Relaxed structures from a DFT study of an O vacancy near the interface of amorphous Al2O3 on bixbyite In2O3(001)

They can include metastable forms and reference structures, such as a clean host or a free molecule. Learned potentials proposed many of the starting structures, and made any amorphous part.

A reaction's end (Al44HIn48O137, charge +1), relaxed in r2SCAN:
230
Lattice="10.1571 0 0 0 10.1571 0 0 0 26.5713" pbc="T T T"
O 1.56 1.192 0.074
O 6.58 4.219 0.077
In 2.567 7.726 1.021
In 0.045 4.925 1.072
In 5.288 0.673 1.18
In 7.811 2.762 1.174
In 7.611 7.83 1.185
In 0.185 9.963 1.18
In 2.714 2.853 1.322
In 5.369 5.534 1.312
O 9.27 1.345 2.124
O 1.184 6.415 2.075
O 6.222 9.167 2.062
O 4.192 4.096 2.209
O 3.995 6.856 2.335
O 1.741 9.176 2.366
O 3.674 1.33 2.456
O 8.716 4.194 2.492
O 6.81 6.423 2.545
O 9.066 8.739 2.486
O 6.467 1.812 2.604
O 1.332 3.744 2.607
In 7.783 0.203 3.368
In 2.663 5.303 3.386
In 9.966 2.748 3.724
In 0.453 7.783 3.677
In 5.504 7.829 3.707
In 4.92 2.727 3.793
In 2.669 0.189 4.002
In 7.781 5.278 4.1
O 1.361 1.765 4.799
O 6.442 3.725 4.845
O 9.09 6.856 4.82
O 3.976 8.77 4.776
O 6.767 9.24 4.847
O 8.734 1.326 4.889
O 3.653 4.172 4.91
O 1.7 6.413 4.881
O 4.09 1.376 5.248
O 1.232 9.161 5.183
O 9.207 4.081 5.277
O 6.305 6.489 5.251
In 0.147 0.537 6.23
In 2.654 7.831 6.245
In 7.746 7.824 6.236
In 5.213 10.017 6.235
In 2.681 2.74 6.25
In 7.772 2.743 6.266
In 5.22 4.951 6.272
In 0.145 5.625 6.264
O 6.323 1.407 7.197
O 1.266 4.085 7.234
O 4.084 6.483 7.217
O 9.185 9.156 7.19
O 1.714 1.311 7.586
O 6.794 4.168 7.586
O 8.725 6.4 7.578
O 6.405 8.793 7.637
O 3.637 9.252 7.565
O 9.114 1.766 7.661
O 4.02 3.699 7.687
O 1.337 6.856 7.669
In 7.755 0.201 8.41
In 2.682 5.277 8.458
In 0.501 2.734 8.78
In 5.567 2.74 8.793
In 4.865 7.826 8.764
In 9.948 7.824 8.777
In 2.676 0.203 9.124
In 7.777 5.278 9.114
O 9.13 3.705 9.891
O 6.417 6.853 9.853
O 1.329 8.788 9.918
O 6.799 1.31 9.954
O 4.018 1.771 9.964
O 1.729 4.158 10.032
O 3.642 6.401 9.999
O 8.718 9.248 9.959
O 6.372 4.086 10.342
O 4.086 9.176 10.339
O 1.255 1.401 10.383
O 9.208 6.472 10.364
In 5.215 0.548 11.31
In 7.81 2.733 11.276
In 0.167 4.921 11.32
In 5.257 5.632 11.289
In 2.681 7.84 11.31
In 7.728 7.815 11.278
In 0.115 10.025 11.303
In 2.684 2.711 11.373
O 4.15 4.066 12.251
O 6.282 9.148 12.252
O 9.199 1.391 12.403
O 1.257 6.446 12.4
O 6.452 1.82 12.631
O 6.815 6.378 12.629
O 8.806 4.13 12.658
O 4.029 6.906 12.716
O 9.079 8.794 12.668
O 1.666 9.21 12.69
O 3.635 1.335 12.884
O 1.432 3.682 12.854
In 7.678 0.15 13.433
In 2.781 5.312 13.448
In 4.966 2.767 13.812
In 0.378 7.775 13.788
In 10.023 2.729 13.914
In 5.534 7.778 13.906
In 7.923 5.322 14.147
In 2.572 0.073 14.271
O 4.131 4.495 14.933
O 8.963 6.971 14.928
O 6.962 9 14.912
O 6.748 3.599 15.028
O 4.157 9.055 15.022
O 1.064 1.381 15.116
O 8.69 1.114 15.225
O 5.819 1.3 15.195
O 2.143 6.239 15.338
O 6.256 6.274 15.317
O 9.363 4.13 15.374
O 1.119 8.865 15.498
Al 7.285 2.042 15.767
Al 7.919 8.008 15.932
Al 4.795 0.188 16.038
Al 10.103 0.145 16.098
Al 5.853 4.743 16.067
O 3.371 1.2 16.285
O 1.667 3.858 16.44
Al 3.096 4.951 16.355
Al 1.903 2.045 16.721
Al 0.103 4.765 16.715
Al 1.673 7.358 16.656
O 9.093 9.004 16.918
O 4.648 4.068 17.215
O 7.388 4.86 17.345
O 0.174 6.473 17.293
O 6.998 7.64 17.421
O 7.341 2.059 17.549
O 5.6 9.991 17.543
O 0.604 1.035 17.553
O 3.027 6.168 17.704
O 1.434 8.472 18.082
Al 7.981 3.51 18.345
O 9.762 3.892 18.301
Al 9.804 8.086 18.326
Al 7.415 6.262 18.364
O 2.429 2.687 18.478
Al 5.827 8.48 18.465
Al 4.141 3.109 18.571
Al 6.565 0.852 18.702
O 4.18 8.09 19.003
Al 4.036 6.253 19.201
Al 0.736 0.595 19.273
Al 1.037 3.409 19.312
O 5.921 6.36 19.286
O 5.048 1.764 19.384
Al 2.583 8.682 19.386
O 8.738 6.872 19.455
O 6.798 9.403 19.592
O 9.687 9.451 19.626
O 6.968 3.855 19.74
O 4.226 4.441 19.728
O 2.442 0.228 19.764
O 7.724 1.4 20.078
O 0.276 2.076 20.21
O 1.685 4.617 20.393
O 1.988 7.506 20.517
Al 5.94 5.127 20.608
Al 4.012 0.928 20.71
Al 8.209 9.827 20.671
Al 1.159 6.127 20.927
Al 6.539 2.499 20.964
O 4.213 6.204 21.215
Al 8.392 6.795 21.25
O 3.121 2.338 21.423
Al 3.666 4.147 21.48
Al 9.304 2.216 21.629
O 3.945 9.406 21.555
O 5.575 1.186 21.78
O 5.459 3.862 21.813
O 7.175 5.692 21.759
O 7.841 8.381 21.81
O 9.9 6.064 21.917
O 9.136 0.497 22.066
O 7.829 2.989 22.116
Al 4.074 7.676 22.155
O 0.275 3.25 22.659
Al 1.949 2.538 22.78
O 1.541 0.656 22.864
O 2.781 4.238 23.007
Al 2.933 9.784 22.961
Al 6.934 4.225 23.1
O 2.647 8.063 23.2
Al 9.982 4.904 23.335
Al 10.138 0.019 23.428
Al 6.97 8.319 23.394
Al 5.654 1.109 23.528
O 5.302 7.664 23.462
O 0.178 8.525 23.978
O 6.898 10.026 24.045
O 3.974 0.573 24.051
O 6.054 2.697 24.137
O 8.455 4.724 24.12
O 6.081 5.259 24.304
O 1.125 5.72 24.324
O 7.968 7.359 24.439
O 2.043 2.482 24.59
Al 1.738 7.468 24.631
O 9.569 1.082 24.786
Al 2.423 4.428 24.827
Al 4.87 6.481 24.963
Al 7.975 0.446 25.402
Al 7.513 5.76 25.358
Al 9.415 7.839 25.439
Al 5.356 3.586 25.486
O 4.032 4.829 25.453
O 3.333 7.274 25.54
Al 3.116 1.158 25.574
Al 0.518 2.368 25.722
H 4.073 9.098 25.918
O 0.931 7.968 26.203
O 4.271 2.29 26.324
O 6.076 6.834 26.293
O 8.658 9.223 26.322
O 1.621 4.019 26.406
O 6.932 1.247 26.497
O 9.389 3.257 26.47
O 8.836 6.381 26.537
O 3.732 9.786 26.515

A reaction's end (Al44HIn48O137, charge +1), relaxed in r2SCAN:
230
Lattice="10.1571 0 0 0 10.1571 0 0 0 26.5713" pbc="T T T"
O 1.553 1.131 0.055
O 6.582 4.134 0.081
O 1.897 4.439 0.12
O 3.837 9.576 0.263
In 2.752 7.835 0.942
In 0.113 4.955 1.059
In 7.854 2.744 1.151
In 5.347 5.481 1.235
In 7.597 7.789 1.159
In 0.185 9.945 1.248
In 5.283 0.609 1.264
In 2.71 2.887 1.276
O 1.234 6.512 2.039
O 6.294 9.139 2.144
O 9.276 1.328 2.162
O 4.217 4.097 2.239
O 4.032 6.849 2.329
O 1.756 9.194 2.434
O 3.652 1.392 2.533
O 8.751 4.195 2.476
O 6.798 6.375 2.517
O 9.067 8.711 2.498
O 6.485 1.792 2.632
O 1.356 3.741 2.678
In 2.68 5.32 3.329
In 7.792 0.181 3.379
In 9.98 2.752 3.726
In 0.499 7.78 3.653
In 5.528 7.797 3.697
In 4.913 2.728 3.788
In 2.677 0.197 4.018
In 7.793 5.268 4.07
O 1.354 1.753 4.826
O 6.449 3.719 4.836
O 9.114 6.849 4.8
O 4.005 8.759 4.768
O 8.743 1.32 4.894
O 3.656 4.184 4.91
O 1.728 6.404 4.864
O 6.785 9.225 4.873
O 6.327 6.474 5.241
O 1.25 9.151 5.211
O 4.101 1.372 5.279
O 9.204 4.08 5.274
In 0.157 0.531 6.238
In 2.688 2.744 6.243
In 0.159 5.625 6.24
In 2.671 7.82 6.234
In 7.763 7.812 6.231
In 5.226 10.002 6.237
In 7.776 2.735 6.26
In 5.226 4.938 6.261
O 6.337 1.396 7.191
O 1.269 4.083 7.212
O 4.098 6.476 7.2
O 9.189 9.15 7.185
O 1.724 1.312 7.583
O 6.8 4.162 7.572
O 8.734 6.389 7.561
O 1.34 6.85 7.647
O 6.414 8.78 7.635
O 3.644 9.241 7.553
O 9.121 1.76 7.655
O 4.03 3.696 7.679
In 7.76 0.194 8.418
In 2.686 5.273 8.449
In 0.506 2.73 8.779
In 5.573 2.733 8.795
In 4.871 7.819 8.767
In 9.952 7.812 8.777
In 2.678 0.193 9.118
In 7.778 5.274 9.111
O 6.423 6.848 9.846
O 6.798 1.307 9.946
O 4.018 1.757 9.937
O 9.123 3.691 9.88
O 1.336 8.78 9.891
O 8.726 9.235 9.947
O 1.722 4.149 9.995
O 3.645 6.404 9.971
O 6.377 4.087 10.319
O 9.204 6.457 10.341
O 4.091 9.174 10.322
O 1.253 1.386 10.363
In 5.201 0.548 11.328
In 7.8 2.732 11.288
In 0.149 4.899 11.319
In 5.26 5.628 11.294
In 2.688 7.839 11.306
In 7.732 7.808 11.294
In 0.124 10.014 11.315
In 2.683 2.698 11.359
O 4.144 4.052 12.183
O 6.285 9.148 12.234
O 1.252 6.443 12.339
O 9.19 1.389 12.387
O 6.431 1.83 12.625
O 6.814 6.375 12.623
O 8.774 4.132 12.661
O 4.034 6.893 12.693
O 9.1 8.78 12.656
O 1.685 9.207 12.661
O 1.379 3.666 12.781
O 3.628 1.324 12.856
In 7.675 0.149 13.43
In 2.75 5.285 13.399
In 4.944 2.762 13.84
In 0.406 7.741 13.795
In 10.003 2.739 13.937
In 5.519 7.752 13.937
In 7.89 5.312 14.177
In 2.559 0.08 14.279
O 3.933 4.334 14.842
O 8.945 6.976 14.898
O 6.979 8.97 14.875
O 4.156 9.059 15.009
O 1.074 1.424 15.11
O 6.741 3.569 15.073
O 8.69 1.119 15.207
O 5.814 1.265 15.176
O 2.099 6.268 15.239
O 6.136 6.161 15.278
O 9.373 4.159 15.381
O 1.115 8.908 15.432
Al 7.269 2.002 15.795
Al 7.998 8.075 15.924
Al 4.779 0.182 16.059
Al 10.139 0.171 16.098
Al 5.98 4.708 16.221
O 3.353 1.189 16.305
Al 3.101 4.947 16.299
O 1.656 3.886 16.468
Al 1.72 7.337 16.636
Al 1.91 2.088 16.764
Al 0.098 4.77 16.763
O 9.13 9.046 16.912
O 4.638 4.039 17.172
O 0.192 6.498 17.259
O 7.048 7.62 17.335
O 7.454 4.846 17.361
O 5.65 9.976 17.515
O 0.608 1.069 17.551
O 7.346 2.056 17.567
O 3.074 6.238 17.561
O 1.436 8.553 17.965
Al 9.842 8.079 18.316
Al 8.01 3.486 18.409
O 9.787 3.938 18.376
Al 7.449 6.282 18.35
Al 5.873 8.422 18.436
O 2.416 2.734 18.528
Al 4.142 3.146 18.603
Al 6.534 0.839 18.721
O 4.207 8.194 18.938
O 5.92 6.41 19.172
Al 0.731 0.634 19.279
Al 3.859 6.369 19.25
Al 2.585 8.697 19.258
O 5.016 1.768 19.425
O 8.748 6.911 19.415
Al 1.074 3.493 19.454
O 6.829 9.378 19.561
O 9.726 9.445 19.627
O 6.903 3.856 19.714
O 4.175 4.511 19.713
O 2.419 0.197 19.796
O 2.193 7.168 20.027
O 7.7 1.394 20.086
O 0.249 2.096 20.205
O 1.786 4.61 20.626
Al 5.882 5.213 20.574
Al 8.214 9.8 20.653
Al 3.895 0.893 20.834
Al 6.453 2.501 20.934
O 4.434 6.325 21.132
Al 8.466 6.769 21.216
Al 1.507 6.22 21.301
O 3.054 2.337 21.496
Al 3.595 4.104 21.48
Al 9.25 2.21 21.609
O 7.228 5.661 21.689
O 5.509 1.148 21.782
O 5.413 3.879 21.782
O 7.838 8.351 21.796
O 3.703 9.408 21.832
O 9.983 6.112 21.914
O 9.138 0.472 22.051
O 7.751 2.939 22.11
Al 4.03 7.661 22.152
O 0.196 3.285 22.587
O 2.4 7.077 22.618
Al 1.882 2.647 22.884
O 1.499 0.79 22.98
Al 6.889 4.228 23.056
O 2.816 4.286 23.086
Al 9.941 4.901 23.315
Al 6.899 8.296 23.345
Al 2.853 9.858 23.369
Al 10.142 10.145 23.401
Al 5.644 1.135 23.524
O 5.2 7.705 23.5
O 0.156 8.442 23.949
O 6.848 10.002 24.022
O 8.418 4.694 24.113
O 4.022 0.757 24.193
O 6.083 2.701 24.162
O 6.082 5.343 24.204
Al 1.785 7.405 24.241
O 0.956 5.73 24.433
O 7.913 7.366 24.416
O 1.713 2.832 24.677
O 9.481 0.959 24.798
Al 4.828 6.419 24.917
Al 2.385 4.553 24.952
Al 7.484 5.762 25.274
Al 7.878 0.354 25.401
O 3.16 7.041 25.386
Al 9.364 7.807 25.378
O 4.13 4.717 25.513
Al 0.411 2.165 25.632
Al 5.324 3.4 25.57
H 1.342 8.993 25.709
Al 3.234 0.731 25.83
O 6.052 6.793 26.288
O 0.904 8.345 26.331
O 8.574 9.15 26.321
O 4.239 2.141 26.434
O 6.933 1.214 26.543
O 9.544 3.206 26.543
O 8.867 6.387 26.503

A reaction's end (Al44HIn48O137, charge +1), relaxed in r2SCAN:
230
Lattice="10.1571 0 0 0 10.1571 0 0 0 26.5713" pbc="T T T"
O 6.579 4.1 0.101
O 1.921 4.463 0.141
O 3.845 9.542 0.23
In 2.681 7.788 0.889
In 0.104 4.956 1.046
In 7.873 2.706 1.143
In 0.204 9.825 1.098
In 5.332 5.464 1.224
In 7.604 7.743 1.154
In 5.286 0.564 1.263
In 2.718 2.881 1.268
O 9.314 1.25 2.096
O 1.214 6.452 2.092
O 6.303 9.101 2.124
O 4.221 4.072 2.242
O 4.007 6.832 2.292
O 1.74 9.164 2.383
O 3.651 1.361 2.511
O 8.755 4.153 2.473
O 6.783 6.34 2.519
O 9.077 8.66 2.464
O 6.495 1.749 2.624
O 1.366 3.693 2.67
In 7.828 0.135 3.338
In 2.672 5.295 3.326
In 0.494 7.759 3.643
In 9.982 2.702 3.69
In 5.518 7.768 3.675
In 4.922 2.698 3.775
In 2.663 0.17 3.982
In 7.795 5.239 4.06
O 4 8.739 4.746
O 1.357 1.726 4.815
O 6.45 3.695 4.827
O 9.11 6.825 4.794
O 6.79 9.201 4.846
O 8.748 1.291 4.865
O 3.659 4.161 4.902
O 1.731 6.383 4.874
O 6.322 6.453 5.233
O 1.249 9.131 5.187
O 4.097 1.347 5.257
O 9.212 4.05 5.258
In 0.158 0.513 6.223
In 2.688 2.724 6.229
In 7.781 2.714 6.24
In 0.157 5.604 6.231
In 2.671 7.803 6.223
In 7.76 7.794 6.214
In 5.229 9.983 6.21
In 5.225 4.918 6.25
O 6.337 1.38 7.176
O 1.271 4.067 7.207
O 4.098 6.46 7.196
O 9.189 9.135 7.172
O 3.644 9.229 7.539
O 1.721 1.298 7.575
O 9.121 1.745 7.64
O 6.803 4.144 7.562
O 8.733 6.376 7.554
O 1.339 6.837 7.644
O 6.412 8.766 7.619
O 4.028 3.679 7.67
In 7.756 0.181 8.405
In 2.686 5.261 8.441
In 0.503 2.72 8.769
In 5.575 2.722 8.783
In 4.868 7.811 8.756
In 9.951 7.802 8.768
In 2.68 0.185 9.109
In 7.774 5.265 9.101
O 6.421 6.845 9.84
O 6.798 1.3 9.939
O 4.017 1.754 9.934
O 9.122 3.683 9.876
O 1.332 8.776 9.889
O 8.724 9.23 9.938
O 1.718 4.145 9.991
O 3.64 6.399 9.968
O 6.372 4.083 10.313
O 9.2 6.452 10.336
O 4.09 9.17 10.315
O 1.253 1.382 10.357
In 5.199 0.549 11.324
In 7.796 2.731 11.284
In 0.148 4.898 11.314
In 5.256 5.628 11.289
In 2.683 7.838 11.302
In 7.729 7.808 11.287
In 0.12 10.013 11.308
In 2.68 2.7 11.354
O 4.14 4.057 12.183
O 6.283 9.151 12.234
O 1.243 6.446 12.347
O 9.188 1.39 12.387
O 6.427 1.832 12.626
O 6.809 6.38 12.62
O 8.769 4.135 12.66
O 4.029 6.899 12.692
O 9.095 8.782 12.652
O 1.68 9.209 12.664
O 1.376 3.669 12.78
O 3.623 1.33 12.856
In 7.675 0.152 13.428
In 2.745 5.292 13.401
In 4.938 2.772 13.839
In 0.401 7.753 13.802
In 9.998 2.748 13.937
In 5.512 7.768 13.934
In 7.888 5.326 14.172
In 2.551 0.09 14.278
O 3.921 4.343 14.845
O 8.937 6.991 14.904
O 6.973 8.984 14.881
O 4.15 9.081 15.014
O 1.071 1.436 15.114
O 6.737 3.59 15.074
O 8.685 1.133 15.209
O 5.805 1.285 15.186
O 6.134 6.184 15.279
O 2.112 6.291 15.254
O 9.366 4.171 15.385
O 1.109 8.921 15.447
Al 7.265 2.021 15.792
Al 7.984 8.083 15.936
Al 4.769 0.203 16.068
Al 10.131 0.185 16.104
Al 5.982 4.733 16.221
O 3.349 1.214 16.327
Al 3.094 4.971 16.304
O 1.648 3.906 16.469
Al 1.711 7.355 16.653
Al 1.901 2.112 16.768
Al 0.089 4.791 16.765
O 9.12 9.06 16.922
O 4.635 4.074 17.17
O 0.181 6.518 17.261
O 7.443 4.875 17.374
O 7.03 7.635 17.352
O 5.634 9.989 17.528
O 0.602 1.091 17.555
O 7.338 2.081 17.566
O 3.044 6.246 17.596
O 1.433 8.558 17.998
Al 9.835 8.101 18.33
Al 8.006 3.509 18.412
O 9.782 3.968 18.384
Al 7.438 6.306 18.377
O 2.407 2.776 18.543
Al 5.856 8.436 18.459
Al 4.134 3.182 18.595
Al 6.533 0.858 18.716
O 4.188 8.205 18.965
O 5.918 6.455 19.225
Al 0.722 0.676 19.283
Al 3.821 6.385 19.282
Al 2.572 8.723 19.3
O 5.003 1.798 19.417
O 8.749 6.936 19.428
Al 1.075 3.553 19.474
O 6.818 9.404 19.572
O 9.721 9.481 19.63
O 6.901 3.883 19.719
O 4.183 4.537 19.712
O 2.415 0.239 19.805
O 7.692 1.422 20.076
O 2.194 7.222 20.124
O 0.253 2.141 20.212
O 1.796 4.674 20.648
Al 5.885 5.232 20.591
Al 8.209 9.824 20.656
Al 3.91 0.955 20.79
Al 6.457 2.528 20.936
O 4.374 6.294 21.195
Al 8.482 6.789 21.233
Al 1.541 6.275 21.433
O 3.06 2.37 21.528
Al 3.598 4.169 21.484
Al 9.252 2.245 21.61
O 7.233 5.684 21.696
O 5.505 1.171 21.778
O 5.415 3.896 21.788
O 7.846 8.373 21.802
O 3.72 9.422 21.799
O 9.132 0.51 22.038
O 9.988 6.134 21.952
O 7.749 2.959 22.111
Al 4.012 7.665 22.197
O 0.19 3.314 22.594
O 2.366 7.247 22.762
Al 1.876 2.714 22.891
O 1.482 0.818 23.015
Al 6.891 4.238 23.067
O 2.789 4.376 23.074
Al 2.89 9.98 23.236
Al 9.933 4.923 23.346
Al 10.105 0.015 23.401
Al 6.92 8.296 23.358
Al 5.66 1.145 23.521
O 5.206 7.739 23.512
O 0.151 8.507 23.923
O 6.858 10.009 24.019
O 8.41 4.686 24.125
O 4.023 0.766 24.187
O 6.082 2.709 24.162
O 6.094 5.372 24.188
O 7.948 7.379 24.429
O 0.93 5.739 24.468
Al 1.703 7.474 24.473
H 2.482 9.135 24.537
O 1.726 2.882 24.675
O 9.459 0.997 24.787
Al 4.844 6.411 24.921
Al 2.395 4.612 24.973
Al 7.491 5.778 25.274
Al 7.887 0.348 25.404
O 3.197 6.984 25.392
Al 9.428 7.798 25.404
O 4.156 4.688 25.513
Al 0.427 2.17 25.612
Al 5.335 3.366 25.597
Al 3.259 0.719 25.842
O 0.915 8.062 26.222
O 6.061 6.78 26.287
O 8.61 9.154 26.325
O 4.245 2.12 26.442
O 1.571 1.081 26.532
O 6.916 1.198 26.529
O 9.569 3.199 26.544
O 8.823 6.348 26.519

A reaction's end (Al44HIn48O137, charge +1), relaxed in r2SCAN:
230
Lattice="10.1571 0 0 0 10.1571 0 0 0 26.5713" pbc="T T T"
O 8.832 6.308 0.012
O 6.53 4.097 0.08
O 1.933 4.498 0.172
O 3.853 9.552 0.286
In 2.708 7.817 0.944
In 7.865 2.713 1.129
In 0.116 4.948 1.108
In 0.21 9.872 1.079
In 7.615 7.771 1.155
In 5.296 0.592 1.262
In 2.723 2.875 1.26
In 5.372 5.483 1.271
O 9.32 1.271 2.095
O 1.232 6.495 2.085
O 6.313 9.119 2.132
O 4.224 4.086 2.232
O 4.033 6.842 2.335
O 1.735 9.201 2.377
O 3.662 1.383 2.527
O 8.74 4.15 2.488
O 6.816 6.367 2.534
O 9.091 8.688 2.454
O 6.503 1.773 2.623
O 1.368 3.715 2.675
In 7.834 0.153 3.338
In 2.686 5.309 3.334
In 0.496 7.787 3.646
In 9.985 2.712 3.698
In 5.537 7.792 3.694
In 4.927 2.714 3.78
In 2.674 0.19 3.991
In 7.805 5.251 4.079
O 1.363 1.743 4.822
O 6.456 3.708 4.835
O 9.12 6.842 4.797
O 4.008 8.76 4.755
O 8.754 1.303 4.868
O 3.668 4.174 4.905
O 1.735 6.4 4.871
O 6.803 9.22 4.856
O 6.333 6.467 5.244
O 1.259 9.148 5.188
O 4.106 1.364 5.269
O 9.222 4.062 5.268
In 0.167 0.525 6.23
In 2.696 2.736 6.237
In 7.788 2.725 6.248
In 0.168 5.617 6.236
In 2.68 7.816 6.227
In 7.771 7.808 6.225
In 5.236 9.998 6.222
In 5.234 4.93 6.26
O 6.347 1.39 7.184
O 1.28 4.078 7.212
O 4.105 6.471 7.199
O 9.201 9.146 7.179
O 3.651 9.238 7.547
O 1.73 1.306 7.581
O 9.13 1.753 7.644
O 6.811 4.154 7.567
O 8.743 6.385 7.558
O 1.349 6.849 7.646
O 6.42 8.777 7.626
O 4.037 3.69 7.676
In 7.767 0.19 8.414
In 2.693 5.27 8.447
In 0.512 2.727 8.776
In 5.582 2.728 8.79
In 4.876 7.818 8.764
In 9.961 7.809 8.775
In 2.686 0.19 9.118
In 7.784 5.271 9.107
O 6.43 6.848 9.842
O 6.804 1.304 9.944
O 4.025 1.758 9.937
O 9.13 3.688 9.877
O 1.342 8.779 9.898
O 8.734 9.235 9.945
O 1.727 4.149 9.996
O 3.648 6.404 9.972
O 6.379 4.086 10.315
O 9.211 6.456 10.339
O 4.097 9.173 10.322
O 1.26 1.385 10.364
In 5.207 0.549 11.329
In 7.802 2.732 11.287
In 0.157 4.902 11.32
In 5.263 5.628 11.292
In 2.691 7.839 11.312
In 7.74 7.809 11.291
In 0.131 10.014 11.32
In 2.689 2.701 11.361
O 4.149 4.055 12.192
O 6.293 9.149 12.236
O 9.193 1.389 12.388
O 1.252 6.446 12.358
O 6.435 1.829 12.63
O 6.818 6.379 12.616
O 8.775 4.135 12.653
O 4.039 6.895 12.693
O 9.107 8.781 12.66
O 1.689 9.206 12.678
O 1.386 3.671 12.785
O 3.632 1.325 12.857
In 7.682 0.149 13.435
In 2.757 5.293 13.412
In 4.942 2.76 13.847
In 0.412 7.751 13.819
In 10.004 2.742 13.931
In 5.524 7.763 13.934
In 7.892 5.324 14.168
In 2.571 0.082 14.292
O 3.946 4.352 14.855
O 8.938 6.991 14.904
O 6.979 8.982 14.887
O 4.163 9.054 15.018
O 1.07 1.424 15.101
O 6.736 3.576 15.068
O 8.688 1.127 15.216
O 5.81 1.263 15.192
O 6.146 6.182 15.272
O 2.126 6.285 15.267
O 9.367 4.175 15.359
O 1.13 8.909 15.471
Al 7.263 2.009 15.794
Al 7.985 8.079 15.945
Al 4.785 0.169 16.077
Al 10.136 0.173 16.101
Al 5.962 4.725 16.198
O 3.354 1.187 16.282
Al 3.093 4.962 16.316
O 1.647 3.892 16.455
Al 1.916 2.091 16.748
Al 0.088 4.788 16.738
Al 1.725 7.347 16.676
O 9.133 9.048 16.927
O 4.632 4.061 17.168
O 0.182 6.509 17.246
O 7.417 4.869 17.36
O 7.031 7.64 17.363
O 0.624 1.066 17.542
O 7.316 2.066 17.568
O 3.026 6.228 17.618
O 5.614 9.963 17.564
O 1.446 8.521 18.056
O 9.754 3.941 18.325
Al 9.845 8.08 18.335
Al 7.981 3.505 18.393
Al 7.45 6.297 18.365
O 2.428 2.739 18.504
Al 5.848 8.398 18.512
Al 4.143 3.176 18.596
Al 6.522 0.844 18.732
O 4.169 8.175 19.004
Al 0.733 0.652 19.269
Al 3.742 6.373 19.327
O 5.978 6.495 19.274
O 5.018 1.813 19.448
Al 1.058 3.53 19.38
O 8.778 6.904 19.414
Al 2.558 8.696 19.394
O 6.811 9.401 19.61
O 9.72 9.469 19.63
O 6.904 3.893 19.723
O 4.205 4.552 19.694
O 2.409 0.234 19.838
O 7.708 1.432 20.078
O 0.249 2.131 20.156
O 2.208 7.2 20.246
O 1.766 4.68 20.47
Al 5.905 5.26 20.61
Al 8.223 9.813 20.657
Al 3.887 0.944 20.861
Al 6.416 2.528 20.925
O 4.385 6.3 21.214
Al 8.524 6.743 21.201
Al 3.607 4.183 21.423
Al 9.187 2.266 21.497
O 3.075 2.428 21.539
Al 1.662 6.113 21.578
O 7.275 5.665 21.717
O 5.507 1.17 21.788
O 5.397 3.916 21.799
O 7.936 8.339 21.82
O 3.704 9.456 21.843
O 9.132 0.543 22.016
O 10.034 6.198 22.025
O 7.707 2.937 22.102
Al 4.018 7.702 22.21
O 0.109 3.36 22.489
Al 1.793 2.8 22.797
O 2.527 4.613 22.829
O 2.421 7.239 22.85
O 1.509 0.931 22.984
H 9.931 7.978 23.036
Al 6.906 4.201 23.087
Al 10.133 0.191 23.374
Al 9.936 4.935 23.385
Al 6.978 8.242 23.373
Al 2.843 9.944 23.359
Al 5.688 1.117 23.527
O 5.259 7.705 23.509
O 0.043 8.56 23.773
O 6.906 9.97 24.016
O 4.06 0.777 24.197
O 6.107 2.688 24.17
O 8.427 4.622 24.167
O 6.129 5.346 24.208
O 8.031 7.298 24.426
Al 1.942 7.758 24.542
O 1.621 3.075 24.582
O 0.834 5.89 24.555
O 9.493 1.018 24.818
Al 4.869 6.394 24.903
Al 2.292 4.762 25.012
O 4.079 4.665 25.296
Al 7.504 5.713 25.315
Al 7.925 0.301 25.408
Al 5.277 3.379 25.543
O 3.262 6.997 25.501
Al 9.504 7.639 25.451
Al 0.445 2.252 25.604
Al 3.257 0.669 25.822
O 0.956 8.167 26.142
O 6.085 6.756 26.29
O 8.664 9.088 26.286
O 4.242 2.12 26.431
O 6.97 1.147 26.549
O 1.597 1.19 26.534
O 9.567 3.234 26.563
